Relaxed crystal structures

Cs3ErTe3 (C2/m), relaxed in r2SCAN+rVV10:
{"group": "C2/m", "cell": {"a": 10.315, "b": 15.343, "c": 9.326, "beta": 101.72}, "sites": [["Cs", "4g", 0, 0.1719, 0], ["Cs", "4h", 0, 0.2544, 0.5], ["Cs", "4i", 0.3879, 0, 0.1356], ["Er", "4i", 0.1699, 0, 0.6457], ["Te", "4i", 0.1081, 0, 0.3232], ["Te", "8j", 0.2002, 0.3481, 0.2193]]}

CsErS2 (R-3m), relaxed in r2SCAN+rVV10:
{"group": "R-3m", "cell": {"a": 4.015, "c": 24.035}, "sites": [["Cs", "3a", 0, 0, 0], ["Er", "3b", 0, 0, 0.5], ["S", "6c", 0, 0, 0.2271]]}

CsErTe2 (P63/mmc), relaxed in r2SCAN+rVV10:
{"group": "P6_3/mmc", "cell": {"a": 4.462, "c": 17.698}, "sites": [["Cs", "2c", "1/3", "2/3", 0.25], ["Er", "2a", 0, 0, 0], ["Te", "4f", "1/3", "2/3", 0.595]]}

CsErTe2 (R-3m), relaxed in r2SCAN+rVV10:
{"group": "R-3m", "cell": {"a": 4.465, "c": 26.574}, "sites": [["Cs", "3a", 0, 0, 0], ["Er", "3b", 0, 0, 0.5], ["Te", "6c", 0, 0, 0.2299]]}

CsErSe2 (R-3m), relaxed in r2SCAN+rVV10:
{"group": "R-3m", "cell": {"a": 4.171, "c": 24.936}, "sites": [["Cs", "3a", 0, 0, 0], ["Er", "3b", 0, 0, 0.5], ["Se", "6c", 0, 0, 0.2284]]}

Cs3ErS3 (C2/m), relaxed in r2SCAN+rVV10:
{"group": "C2/m", "cell": {"a": 9.402, "b": 14.142, "c": 8.432, "beta": 101.99}, "sites": [["Cs", "4g", 0, 0.1791, 0], ["Cs", "4h", 0, 0.2577, 0.5], ["Cs", "4i", 0.3775, 0, 0.1399], ["Er", "4i", 0.1725, 0, 0.6435], ["S", "4i", 0.0971, 0, 0.3271], ["S", "8j", 0.1991, 0.355, 0.2256]]}

Cs3ErF6 (C2/m), relaxed in r2SCAN+rVV10:
{"group": "C2/m", "cell": {"a": 11.621, "b": 6.706, "c": 7.042, "beta": 123.63}, "sites": [["Cs", "2a", 0, 0, 0], ["Cs", "4i", 0.2442, 0, 0.7358], ["Er", "2d", 0, 0.5, 0.5], ["F", "4i", 0.2948, 0, 0.1965], ["F", "8j", 0.0603, 0.2757, 0.3547]]}
